Relaxed surfaces of Co3GeAs2 (Pnma)

Miller indices refer to the conventional cell with roughly a = 5.2 Å, b = 10.3 Å, c = 5.8 Å. A slab's termination, or an adsorbate's site, needn't be the most stable one. Unless it was free, the lattice is the bulk crystal's, which may come from another functional.

A (031) slab (24 As, 36 Co and 12 Ge atoms), relaxed in r2SCAN:
72
Lattice="5.1633 0 0 0 20.2785 0 0 0 22.015" pbc="T T F"
As 4.19 0.084 7.068
As 4.217 6.828 7.123
As 3.555 10.223 7.068
As 3.528 16.967 7.123
Ge 3.572 3.403 7.173
Ge 4.173 13.542 7.173
Co 2.603 8.233 8.035
Co 5.142 18.373 8.035
Co 2.607 1.421 8.107
Co 5.138 4.861 8.092
Co 5.138 11.56 8.107
Co 2.607 15.001 8.092
Co 2.649 5.429 8.232
Co 5.092 8.815 8.17
Co 5.096 15.568 8.232
Co 2.653 18.955 8.17
Co 5.101 1.984 8.292
Co 2.644 12.124 8.292
As 0.986 0.007 8.926
As 1.587 3.442 8.875
As 1.595 10.146 8.926
As 0.995 13.581 8.875
Ge 0.987 6.857 8.976
Ge 1.595 16.997 8.976
As 4.1 5.214 10.044
Ge 3.676 8.481 10.027
As 3.645 15.354 10.044
Ge 4.069 18.62 10.027
As 3.633 1.766 10.096
As 4.112 11.905 10.096
Co 0.012 3.296 10.812
Co 2.569 13.435 10.812
Co 5.131 10.013 10.942
Co 2.614 20.152 10.942
Co 2.594 3.689 11.031
Co 2.569 6.613 10.984
Co 5.151 13.828 11.031
Co 0.013 16.752 10.984
Co 0.033 0.289 11.073
Co 2.549 10.428 11.073
Co 5.151 7.006 11.203
Co 2.594 17.145 11.203
As 1.53 8.536 11.919
As 1.052 18.675 11.919
Ge 1.488 1.821 11.988
As 1.064 5.087 11.971
Ge 1.094 11.96 11.988
As 1.518 15.227 11.971
Ge 4.177 3.444 13.039
Ge 3.568 13.584 13.039
As 3.568 0.155 13.089
As 3.576 6.86 13.14
As 4.177 10.295 13.089
As 4.169 16.999 13.14
Co 0.062 8.317 13.723
Co 2.519 18.457 13.723
Co 0.071 1.486 13.845
Co 2.514 4.873 13.783
Co 2.51 11.626 13.845
Co 0.068 15.012 13.783
Co 0.026 5.441 13.923
Co 2.556 8.881 13.908
Co 2.556 15.58 13.923
Co 0.025 19.02 13.908
Co 2.56 2.068 13.98
Co 0.022 12.208 13.98
Ge 1.591 6.899 14.842
Ge 0.99 17.038 14.842
As 1.609 0.079 14.947
As 0.947 3.474 14.892
As 0.973 10.218 14.947
As 1.635 13.613 14.892

A (031) slab with H added as an adsorbate (24 As, 36 Co, 12 Ge and 1 H atoms), relaxed in r2SCAN with the first 42 atoms held:
73
Lattice="5.1633 0 0 0 20.2785 0 0 0 22.015" pbc="T T F"
As 4.19 0.084 5.818
As 3.555 10.223 5.818
Ge 3.572 3.403 5.923
As 4.217 6.828 5.873
Ge 4.173 13.542 5.923
As 3.528 16.967 5.873
Co 5.138 4.861 6.842
Co 2.603 8.233 6.785
Co 2.607 15.001 6.842
Co 5.142 18.373 6.785
Co 2.607 1.421 6.857
Co 5.092 8.815 6.92
Co 5.138 11.56 6.857
Co 2.653 18.955 6.92
Co 5.101 1.984 7.042
Co 2.649 5.429 6.982
Co 2.644 12.124 7.042
Co 5.096 15.568 6.982
As 1.587 3.442 7.625
As 0.995 13.581 7.625
As 0.986 0.007 7.676
Ge 0.987 6.857 7.726
As 1.595 10.146 7.676
Ge 1.595 16.997 7.726
As 3.633 1.766 8.846
As 4.1 5.214 8.794
Ge 3.676 8.481 8.777
As 4.112 11.905 8.846
As 3.645 15.354 8.794
Ge 4.069 18.62 8.777
Co 0.012 3.296 9.562
Co 2.569 13.435 9.562
Co 2.569 6.613 9.734
Co 5.131 10.013 9.692
Co 0.013 16.752 9.734
Co 2.614 20.152 9.692
Co 0.033 0.289 9.823
Co 2.594 3.689 9.781
Co 2.549 10.428 9.823
Co 5.151 13.828 9.781
Co 5.151 7.006 9.953
Co 2.594 17.145 9.953
Ge 1.487 1.82 10.738
As 1.065 5.087 10.724
As 1.525 8.537 10.678
As 1.514 15.226 10.723
As 1.049 18.674 10.669
Ge 1.089 11.964 10.764
As 3.568 0.154 11.837
Ge 4.177 3.441 11.787
As 4.17 10.268 11.803
Ge 3.579 13.589 11.76
As 3.583 6.854 11.89
As 4.16 17 11.893
Co 2.515 4.867 12.537
Co 0.07 8.313 12.496
Co 0.053 15.022 12.524
Co 2.516 18.457 12.474
Co 0.071 1.483 12.595
Co 2.56 2.065 12.73
Co 0.028 5.433 12.678
Co 2.565 8.862 12.665
Co 2.558 11.656 12.678
Co 2.545 15.563 12.683
Co 0.023 19.017 12.66
Co 0.001 12.161 12.829
As 0.947 3.467 13.645
Ge 1.598 6.883 13.601
Ge 0.991 17.039 13.597
As 1.606 0.077 13.697
As 0.984 10.181 13.721
H 3.756 12.005 13.706
As 1.588 13.649 13.672

A (031) slab with H added as an adsorbate (24 As, 36 Co, 12 Ge and 1 H atoms), relaxed in r2SCAN with the first 42 atoms held:
73
Lattice="5.1633 0 0 0 20.2785 0 0 0 22.015" pbc="T T F"
As 4.19 0.084 5.818
As 3.555 10.223 5.818
Ge 3.572 3.403 5.923
As 4.217 6.828 5.873
Ge 4.173 13.542 5.923
As 3.528 16.967 5.873
Co 5.138 4.861 6.842
Co 2.603 8.233 6.785
Co 2.607 15.001 6.842
Co 5.142 18.373 6.785
Co 2.607 1.421 6.857
Co 5.092 8.815 6.92
Co 5.138 11.56 6.857
Co 2.653 18.955 6.92
Co 5.101 1.984 7.042
Co 2.649 5.429 6.982
Co 2.644 12.124 7.042
Co 5.096 15.568 6.982
As 1.587 3.442 7.625
As 0.995 13.581 7.625
As 0.986 0.007 7.676
Ge 0.987 6.857 7.726
As 1.595 10.146 7.676
Ge 1.595 16.997 7.726
As 3.633 1.766 8.846
As 4.1 5.214 8.794
Ge 3.676 8.481 8.777
As 4.112 11.905 8.846
As 3.645 15.354 8.794
Ge 4.069 18.62 8.777
Co 0.012 3.296 9.562
Co 2.569 13.435 9.562
Co 2.569 6.613 9.734
Co 5.131 10.013 9.692
Co 0.013 16.752 9.734
Co 2.614 20.152 9.692
Co 0.033 0.289 9.823
Co 2.594 3.689 9.781
Co 2.549 10.428 9.823
Co 5.151 13.828 9.781
Co 5.151 7.006 9.953
Co 2.594 17.145 9.953
Ge 1.485 1.823 10.741
As 1.063 5.086 10.721
As 1.529 8.535 10.671
Ge 1.095 11.958 10.741
As 1.518 15.23 10.711
As 1.06 18.678 10.663
As 3.563 0.157 11.819
Ge 4.175 3.44 11.789
As 4.174 10.29 11.84
Ge 3.564 13.571 11.774
As 3.576 6.857 11.891
As 4.177 16.996 11.928
Co 2.512 4.868 12.532
Co 0.062 8.315 12.478
Co 0.067 14.995 12.497
Co 2.519 18.463 12.501
Co 0.068 1.48 12.596
Co 2.51 11.623 12.604
Co 0.019 19.027 12.631
Co 2.561 2.058 12.74
Co 0.024 5.436 12.673
Co 2.554 8.876 12.662
Co 0.017 12.205 12.73
Co 2.56 15.568 12.678
As 0.944 3.469 13.645
Ge 1.59 6.891 13.594
As 1.625 13.63 13.621
Ge 1.01 17.026 13.623
As 1.605 0.054 13.685
As 0.969 10.217 13.7
H 0.549 17.057 15.089

A (031) slab with S added as an adsorbate (24 As, 36 Co, 12 Ge and 1 S atoms), relaxed in r2SCAN with the first 42 atoms held:
73
Lattice="5.1633 0 0 0 20.2785 0 0 0 22.015" pbc="T T F"
As 4.19 0.084 5.818
As 3.555 10.223 5.818
Ge 3.572 3.403 5.923
As 4.217 6.828 5.873
Ge 4.173 13.542 5.923
As 3.528 16.967 5.873
Co 5.138 4.861 6.842
Co 2.603 8.233 6.785
Co 2.607 15.001 6.842
Co 5.142 18.373 6.785
Co 2.607 1.421 6.857
Co 5.092 8.815 6.92
Co 5.138 11.56 6.857
Co 2.653 18.955 6.92
Co 5.101 1.984 7.042
Co 2.649 5.429 6.982
Co 2.644 12.124 7.042
Co 5.096 15.568 6.982
As 1.587 3.442 7.625
As 0.995 13.581 7.625
As 0.986 0.007 7.676
Ge 0.987 6.857 7.726
As 1.595 10.146 7.676
Ge 1.595 16.997 7.726
As 3.633 1.766 8.846
As 4.1 5.214 8.794
Ge 3.676 8.481 8.777
As 4.112 11.905 8.846
As 3.645 15.354 8.794
Ge 4.069 18.62 8.777
Co 0.012 3.296 9.562
Co 2.569 13.435 9.562
Co 2.569 6.613 9.734
Co 5.131 10.013 9.692
Co 0.013 16.752 9.734
Co 2.614 20.152 9.692
Co 0.033 0.289 9.823
Co 2.594 3.689 9.781
Co 2.549 10.428 9.823
Co 5.151 13.828 9.781
Co 5.151 7.006 9.953
Co 2.594 17.145 9.953
Ge 1.49 1.814 10.734
As 1.517 8.544 10.692
Ge 1.096 11.96 10.739
As 1.519 15.224 10.72
As 1.052 18.672 10.67
As 1.023 5.083 10.779
As 3.572 0.126 11.837
Ge 4.202 3.386 11.752
As 3.621 6.881 11.79
As 4.184 10.268 11.826
Ge 3.571 13.564 11.786
As 4.173 16.979 11.89
Co 2.563 4.805 12.541
Co 0.08 8.326 12.542
Co 0.07 14.989 12.533
Co 2.52 18.43 12.473
Co 0.085 1.454 12.588
Co 2.52 11.597 12.592
Co 2.571 2.03 12.725
Co 2.572 8.841 12.69
Co 0.025 12.185 12.738
Co 2.559 15.559 12.673
Co 0.026 18.996 12.663
Co 5.098 5.455 12.929
Ge 1.707 6.83 13.634
As 1.639 13.592 13.644
Ge 0.993 17.011 13.597
As 1.618 0.036 13.708
As 0.943 3.355 13.697
As 0.977 10.205 13.701
S 3.48 5.436 14.452

A (031) slab with S added as an adsorbate (24 As, 36 Co, 12 Ge and 1 S atoms), relaxed in r2SCAN with the first 42 atoms held:
73
Lattice="5.1633 0 0 0 20.2785 0 0 0 22.015" pbc="T T F"
As 4.19 0.084 5.818
As 3.555 10.223 5.818
Ge 3.572 3.403 5.923
As 4.217 6.828 5.873
Ge 4.173 13.542 5.923
As 3.528 16.967 5.873
Co 5.138 4.861 6.842
Co 2.603 8.233 6.785
Co 2.607 15.001 6.842
Co 5.142 18.373 6.785
Co 2.607 1.421 6.857
Co 5.092 8.815 6.92
Co 5.138 11.56 6.857
Co 2.653 18.955 6.92
Co 5.101 1.984 7.042
Co 2.649 5.429 6.982
Co 2.644 12.124 7.042
Co 5.096 15.568 6.982
As 1.587 3.442 7.625
As 0.995 13.581 7.625
As 0.986 0.007 7.676
Ge 0.987 6.857 7.726
As 1.595 10.146 7.676
Ge 1.595 16.997 7.726
As 3.633 1.766 8.846
As 4.1 5.214 8.794
Ge 3.676 8.481 8.777
As 4.112 11.905 8.846
As 3.645 15.354 8.794
Ge 4.069 18.62 8.777
Co 0.012 3.296 9.562
Co 2.569 13.435 9.562
Co 2.569 6.613 9.734
Co 5.131 10.013 9.692
Co 0.013 16.752 9.734
Co 2.614 20.152 9.692
Co 0.033 0.289 9.823
Co 2.594 3.689 9.781
Co 2.549 10.428 9.823
Co 5.151 13.828 9.781
Co 5.151 7.006 9.953
Co 2.594 17.145 9.953
Ge 1.491 1.819 10.735
As 1.065 5.087 10.72
As 1.531 8.541 10.671
As 1.061 18.673 10.675
Ge 1.091 11.958 10.801
As 1.509 15.224 10.762
Ge 3.62 13.56 11.657
As 3.581 0.144 11.836
Ge 4.179 3.44 11.79
As 4.19 10.317 11.841
As 3.59 6.868 11.888
As 4.179 16.973 11.896
Co 2.519 4.879 12.533
Co 0.071 8.338 12.482
Co 2.542 18.453 12.472
Co 0.078 1.478 12.594
Co 2.563 2.058 12.728
Co 0.029 5.436 12.673
Co 2.568 8.885 12.659
Co 2.534 11.648 12.652
Co 0.037 14.973 12.668
Co 2.577 15.537 12.715
Co 0.037 18.992 12.672
Co 5.16 12.213 12.859
As 0.954 3.468 13.64
Ge 1.598 6.9 13.579
Ge 1.042 17.031 13.607
As 1.616 0.069 13.697
As 1.004 10.209 13.727
As 1.913 13.587 13.791
S 4.935 13.719 14.489
